Relaxed structures from a DFT study of the reaction C5H7O2* + H* → Hacac at a full inhibitor layer of acetylacetone (enol) (bound by Hacac + OH* → C5H7O2* + H2O; 2.8 per nm²) on wurtzite CoO(0001) with 5.7 bridging OH per nm² (a model of cobalt's native oxide)

They can include metastable forms and reference structures, such as a clean host or a free molecule. Learned potentials proposed many of the starting structures, and made any amorphous part.

A slab (C20Co48H40O60), relaxed in r2SCAN+rVV10 with the first 40 atoms held:
168
Lattice="12.7368 0 0 -6.3684 11.0304 0 0 0 27.5" pbc="T T F"
H 1.754 0.906 6
H 8.122 0.905 6.001
H 0.161 3.662 6
H 6.529 3.664 6.001
H -1.429 6.42 6.001
H 4.937 6.42 6
H -3.023 9.176 6.001
H 3.343 9.177 6.001
O 1.616 0.841 6.953
O 7.983 0.842 6.953
O 4.662 0.851 7.036
O 11.029 0.853 7.035
O 0.023 3.599 6.952
O 3.07 3.609 7.035
O 6.391 3.6 6.953
O 9.437 3.61 7.036
O -1.568 6.356 6.953
O 1.477 6.366 7.035
O 4.799 6.357 6.953
O 7.845 6.368 7.035
O -3.161 9.113 6.953
O -0.115 9.124 7.035
O 3.206 9.114 6.953
O 6.253 9.125 7.036
Co -0.131 1.685 7.573
Co 6.237 1.686 7.574
Co -1.722 4.443 7.574
Co 4.645 4.444 7.574
Co -3.314 7.199 7.574
Co 3.053 7.201 7.574
Co -4.906 9.958 7.574
Co 1.461 9.959 7.574
Co 3.227 1.888 7.74
Co 9.595 1.89 7.74
Co 1.635 4.645 7.739
Co 8.002 4.647 7.74
Co 0.044 7.403 7.741
Co 6.411 7.405 7.739
Co -1.549 10.16 7.74
Co 4.818 10.162 7.739
O -0.041 1.86 9.526
O -1.682 4.6 9.509
O 4.738 4.562 9.515
O -3.272 7.401 9.508
O 3.146 7.353 9.529
O 1.531 10.108 9.52
O -4.821 10.201 9.513
O 6.32 1.8 9.556
O 3.251 1.776 9.708
O 9.549 1.871 9.702
O 1.613 4.553 9.691
O 7.903 4.623 9.703
O 0.029 7.28 9.679
O 6.334 7.399 9.683
O -1.556 10.11 9.684
O 4.707 10.158 9.683
Co -1.68 6.447 10.105
Co -3.233 9.247 10.131
Co 7.929 0.903 10.206
Co 1.549 0.997 10.239
Co 6.294 3.635 10.223
Co -0.081 3.705 10.172
Co 4.722 6.392 10.152
Co 3.099 9.189 10.204
Co 6.345 9.281 10.244
Co 3.211 3.625 10.349
Co 7.931 6.484 10.33
Co 0.007 9.141 10.31
Co 11.152 0.971 10.377
Co 9.515 3.717 10.373
Co 1.631 6.392 10.359
Co 4.813 0.873 10.481
O -1.783 6.48 12.014
O -3.227 9.309 12.047
O 8.055 0.804 12.138
O -0.178 3.774 12.083
O 4.819 6.27 12.074
O 3.102 9.129 12.139
O 1.539 1.098 12.194
O 6.3 3.544 12.178
O 0.01 8.963 12.249
O 6.344 9.351 12.208
O 11.199 0.948 12.342
O 3.249 3.55 12.293
O 9.438 3.786 12.333
O 7.88 6.568 12.322
O 1.704 6.323 12.35
O 4.868 0.739 12.488
Co -4.775 10.255 12.635
Co 6.2 7.469 12.711
Co 6.491 1.733 12.838
Co 1.565 4.417 12.844
Co 7.801 4.668 12.803
Co -0.055 7.091 12.778
Co 3.317 7.321 12.771
Co -3.223 7.512 12.775
Co -1.673 4.739 12.888
Co 1.532 10.019 12.897
Co 9.522 1.829 12.996
Co -0.023 2.031 12.978
Co 4.796 4.514 13.006
Co 4.662 10.12 12.952
Co 3.207 1.727 13.086
Co -1.579 9.839 13.107
O 4.757 8.208 14.001
O -0.649 5.838 14.25
O 7.882 2.257 14.311
O 0.976 3.208 14.298
O 6.483 5.071 14.327
O -2.224 8.309 14.287
O 3.152 10.7 14.336
O -3.808 10.883 14.283
O 10.701 2.621 14.488
O 3.691 5.23 14.549
O 0.332 10.268 14.531
H 0.009 5.319 14.728
H -1.623 7.647 14.659
H 1.712 2.896 14.833
H 4.869 7.956 14.922
O 3.636 2.283 15.013
H 8.426 6.487 15.334
H 7.085 9.334 15.28
C 6.472 5.664 15.461
C -4.079 10.754 15.524
C 7.958 2.365 15.583
C 3.977 5.792 15.642
C 3.101 10.459 15.589
C 10.432 2.755 15.722
H -4.087 8.679 15.75
C 0.627 10.069 15.756
H 5.161 11.013 15.771
H 6.031 1.527 15.873
H 2.421 7.208 15.927
C -4.785 9.501 15.93
C 5.289 6.004 16.13
C 7.805 5.962 16.068
C 3.291 1.894 16.17
H 6.144 3.234 16.213
H -1.236 9.125 16.194
C 6.669 2.282 16.33
C 9.149 2.603 16.277
H 8.319 5.02 16.285
C 1.927 10.139 16.282
H -0.288 2.517 16.38
H 2.009 5.576 16.432
C 2.81 6.317 16.434
C 4.394 10.505 16.359
C 2.65 0.68 16.471
H -0.898 4.156 16.46
C -1.167 3.11 16.636
H 4.742 9.49 16.575
C -0.514 9.778 16.688
H -1.048 10.707 16.909
H 7.733 6.556 16.978
H -5.099 9.51 16.974
H 4.232 3.617 17.056
H 5.387 6.476 17.101
C 3.511 2.848 17.319
H 2.03 9.957 17.345
H 4.263 11.019 17.312
H 6.808 2.08 17.392
H 9.069 2.683 17.354
H 2.395 0.491 17.506
H 2.559 3.339 17.549
H 3.073 6.586 17.456
H -0.175 9.343 17.627
H -1.43 2.985 17.686
H 3.831 2.324 18.221

A slab (C20Co48H40O60), relaxed in r2SCAN+rVV10 with the first 40 atoms held:
168
Lattice="12.7368 0 0 -6.3684 11.0304 0 0 0 27.5" pbc="T T F"
H 1.754 0.906 6
H 8.122 0.905 6.001
H 0.161 3.662 6
H 6.529 3.664 6.001
H -1.429 6.42 6.001
H 4.937 6.42 6
H -3.023 9.176 6.001
H 3.343 9.177 6.001
O 1.616 0.841 6.953
O 7.983 0.842 6.953
O 4.662 0.851 7.036
O 11.029 0.853 7.035
O 0.023 3.599 6.952
O 3.07 3.609 7.035
O 6.391 3.6 6.953
O 9.437 3.61 7.036
O -1.568 6.356 6.953
O 1.477 6.366 7.035
O 4.799 6.357 6.953
O 7.845 6.368 7.035
O -3.161 9.113 6.953
O -0.115 9.124 7.035
O 3.206 9.114 6.953
O 6.253 9.125 7.036
Co -0.131 1.685 7.573
Co 6.237 1.686 7.574
Co -1.722 4.443 7.574
Co 4.645 4.444 7.574
Co -3.314 7.199 7.574
Co 3.053 7.201 7.574
Co -4.906 9.958 7.574
Co 1.461 9.959 7.574
Co 3.227 1.888 7.74
Co 9.595 1.89 7.74
Co 1.635 4.645 7.739
Co 8.002 4.647 7.74
Co 0.044 7.403 7.741
Co 6.411 7.405 7.739
Co -1.549 10.16 7.74
Co 4.818 10.162 7.739
O -0.041 1.865 9.525
O -1.684 4.601 9.51
O 4.739 4.56 9.515
O -3.272 7.399 9.508
O 3.145 7.352 9.53
O 1.533 10.11 9.519
O -4.824 10.201 9.511
O 6.322 1.797 9.558
O 3.253 1.777 9.706
O 9.548 1.873 9.703
O 1.615 4.554 9.691
O 7.906 4.623 9.705
O 0.028 7.277 9.679
O 6.336 7.398 9.684
O -1.557 10.11 9.684
O 4.708 10.161 9.682
Co -1.68 6.448 10.11
Co 4.723 6.392 10.149
Co -3.236 9.247 10.126
Co 7.931 0.904 10.211
Co 1.549 0.999 10.232
Co 6.296 3.634 10.221
Co -0.081 3.709 10.172
Co 3.102 9.19 10.2
Co 6.344 9.279 10.244
Co 7.933 6.483 10.335
Co 0.009 9.14 10.303
Co 11.152 0.975 10.377
Co 3.212 3.625 10.35
Co 9.516 3.718 10.378
Co 1.631 6.391 10.363
Co 4.813 0.873 10.48
O -1.787 6.483 12.02
O -3.238 9.31 12.042
O 8.057 0.799 12.144
O -0.176 3.782 12.083
O 4.818 6.265 12.07
O 3.113 9.125 12.135
O 1.54 1.1 12.183
O 6.303 3.539 12.175
O 0.014 8.961 12.24
O 6.34 9.342 12.208
O 11.201 0.955 12.34
O 3.246 3.545 12.294
O 9.436 3.783 12.34
O 7.885 6.566 12.33
O 1.701 6.325 12.355
O 4.864 0.739 12.49
Co -4.785 10.258 12.63
Co 6.2 7.461 12.716
Co 6.49 1.728 12.84
Co 7.8 4.665 12.808
Co -0.058 7.093 12.784
Co 3.319 7.318 12.774
Co -3.222 7.517 12.786
Co 1.568 4.418 12.854
Co -1.675 4.741 12.891
Co 1.544 10.009 12.891
Co 4.666 10.122 12.947
Co 9.52 1.825 13.009
Co -0.017 2.035 12.963
Co 4.797 4.507 12.998
Co 3.199 1.727 13.095
Co -1.579 9.839 13.078
O 4.76 8.194 14.006
O 7.859 2.24 14.318
O 0.969 3.2 14.3
O 6.465 5.07 14.328
O -0.649 5.838 14.256
O -2.229 8.352 14.281
O 3.189 10.707 14.338
O -3.854 10.9 14.284
O 10.669 2.624 14.51
O 3.667 5.22 14.528
O 0.389 10.213 14.538
H 0.008 5.31 14.726
H -1.623 7.723 14.697
H 1.7 2.883 14.838
H 4.855 7.927 14.925
O 3.617 2.279 15.03
H 7.089 9.308 15.274
H 8.395 6.472 15.357
C 6.441 5.65 15.469
C -4.092 10.744 15.527
C 7.923 2.357 15.59
C 3.943 5.758 15.637
C 3.15 10.471 15.592
C 10.389 2.781 15.737
H -4.076 8.67 15.745
H 11.548 0.09 15.787
C 0.69 10.031 15.763
C -4.786 9.482 15.927
H 6.087 1.37 16.002
H 6.005 3.109 16.031
H 2.386 7.164 15.975
C 5.25 5.975 16.133
C 7.767 5.953 16.089
C 3.297 1.87 16.188
C 6.628 2.261 16.325
C 9.106 2.614 16.29
H 8.277 5.013 16.32
C 1.984 10.14 16.292
H -0.32 2.643 16.392
H 1.968 5.505 16.391
C 2.768 6.246 16.439
H -1.359 10.153 16.368
C 4.448 10.54 16.351
C 2.665 0.65 16.483
H -1.009 4.252 16.455
H 4.852 9.533 16.494
C -1.225 3.196 16.645
H -0.615 8.584 16.613
C -0.438 9.662 16.684
H 7.684 6.554 16.993
H -5.1 9.483 16.97
H 4.206 3.613 17.071
H 5.34 6.431 17.112
H 4.306 10.984 17.338
H 6.753 2.256 17.407
H 9.02 2.709 17.364
C 3.539 2.802 17.351
H 2.09 9.975 17.358
H 2.436 0.442 17.52
H 3.022 6.462 17.477
H -1.48 3.073 17.698
H 2.582 3.233 17.661
H -0.214 9.905 17.723
H 3.945 2.266 18.21

A slab (C15Co48H32O58), relaxed in r2SCAN+rVV10 with the first 40 atoms held:
153
Lattice="12.7368 0 0 -6.3684 11.0304 0 0 0 27.5" pbc="T T F"
H 1.754 0.906 6
H 8.122 0.905 6.001
H 0.161 3.662 6
H 6.529 3.664 6.001
H -1.429 6.42 6.001
H 4.937 6.42 6
H -3.023 9.176 6.001
H 3.343 9.177 6.001
O 1.616 0.841 6.953
O 7.983 0.842 6.953
O 4.662 0.851 7.036
O 11.029 0.853 7.035
O 0.023 3.599 6.952
O 3.07 3.609 7.035
O 6.391 3.6 6.953
O 9.437 3.61 7.036
O -1.568 6.356 6.953
O 1.477 6.366 7.035
O 4.799 6.357 6.953
O 7.845 6.368 7.035
O -3.161 9.113 6.953
O -0.115 9.124 7.035
O 3.206 9.114 6.953
O 6.253 9.125 7.036
Co -0.131 1.685 7.573
Co 6.237 1.686 7.574
Co -1.722 4.443 7.574
Co 4.645 4.444 7.574
Co -3.314 7.199 7.574
Co 3.053 7.201 7.574
Co -4.906 9.958 7.574
Co 1.461 9.959 7.574
Co 3.227 1.888 7.74
Co 9.595 1.89 7.74
Co 1.635 4.645 7.739
Co 8.002 4.647 7.74
Co 0.044 7.403 7.741
Co 6.411 7.405 7.739
Co -1.549 10.16 7.74
Co 4.818 10.162 7.739
O -0.067 1.829 9.531
O -1.663 4.634 9.497
O 4.744 4.572 9.516
O 3.148 7.345 9.53
O -3.299 7.405 9.522
O 1.519 10.117 9.513
O -4.816 10.204 9.51
O 6.31 1.824 9.555
O 3.216 1.775 9.709
O 9.569 1.831 9.695
O 1.584 4.573 9.69
O 7.952 4.636 9.708
O 0.028 7.295 9.684
O 6.337 7.372 9.688
O -1.566 10.132 9.684
O 4.722 10.12 9.678
Co -0.097 3.676 10.145
Co -1.688 6.478 10.112
Co 7.924 0.911 10.199
Co 6.329 3.655 10.182
Co 4.714 6.417 10.186
Co 3.093 9.193 10.191
Co -3.236 9.258 10.156
Co 1.52 0.984 10.271
Co 3.178 3.627 10.281
Co 9.57 3.678 10.327
Co -0.005 9.161 10.318
Co 6.362 9.256 10.258
Co 11.148 0.915 10.424
Co 1.63 6.416 10.384
Co 7.924 6.5 10.372
Co 4.794 0.895 10.479
O -0.237 3.733 12.047
O -1.821 6.514 12.022
O 7.974 0.857 12.119
O 4.83 6.243 12.116
O 2.997 9.148 12.104
O -3.204 9.359 12.068
O 1.478 1.13 12.228
O 6.425 3.676 12.193
O 6.434 9.315 12.189
O 3.132 3.55 12.28
O 9.531 3.68 12.294
O -0.046 8.981 12.251
O 11.168 0.83 12.377
O 1.734 6.355 12.373
O 7.851 6.608 12.423
O 4.832 0.845 12.471
Co 4.727 4.432 12.471
Co 8 4.743 12.549
Co -4.764 10.286 12.661
Co 1.443 4.455 12.792
Co -0.058 7.115 12.768
Co -3.227 7.574 12.83
Co 6.461 1.816 12.862
Co -1.674 4.763 12.853
Co 3.35 7.41 12.884
Co 6.158 7.507 12.927
Co 1.465 10.05 12.877
Co -0.137 2.002 13.025
Co 4.652 9.938 12.995
Co 3.137 1.746 13.113
Co 9.503 1.724 13.055
Co -1.591 9.928 13.152
O 4.736 8.216 13.959
O -0.646 5.832 14.202
O 7.884 2.346 14.276
O 0.883 3.285 14.274
O -2.227 8.384 14.323
O 2.989 10.715 14.258
O -3.789 10.957 14.308
O 0.176 10.504 14.417
O 10.742 2.419 14.541
H -0.002 5.307 14.695
H -1.626 7.739 14.722
H 1.581 2.962 14.848
O 3.59 2.407 14.973
H 5.969 3.737 15.327
H 6.969 9.514 15.316
C 7.941 2.934 15.415
C 2.914 10.598 15.532
C -4.168 10.911 15.531
C 10.439 2.927 15.666
C 0.421 10.48 15.675
H -4.222 8.826 15.79
H 11.286 0.186 15.894
H 4.621 9.486 16.024
C -4.893 9.675 15.956
C 3.148 2.097 16.124
C 9.129 3.229 16.083
C 6.628 3.252 16.053
C 1.703 10.532 16.232
H 6.138 2.313 16.331
H -1.38 9.525 16.28
C 4.21 10.472 16.267
H 4.962 0.228 16.417
C 2.461 0.91 16.437
H -0.782 4.219 16.404
H -0.36 2.515 16.47
C -1.175 3.223 16.621
C -0.771 10.384 16.573
H 6.732 3.877 16.938
H 4.117 3.817 16.958
H -5.211 9.708 16.997
H 9.029 3.688 17.057
C 3.316 3.127 17.211
H 2.39 3.707 17.287
H 1.768 10.463 17.31
H 4.092 10.573 17.345
H 2.124 0.782 17.457
H -0.5 10.318 17.625
H -1.516 3.206 17.655
H 3.497 2.67 18.184
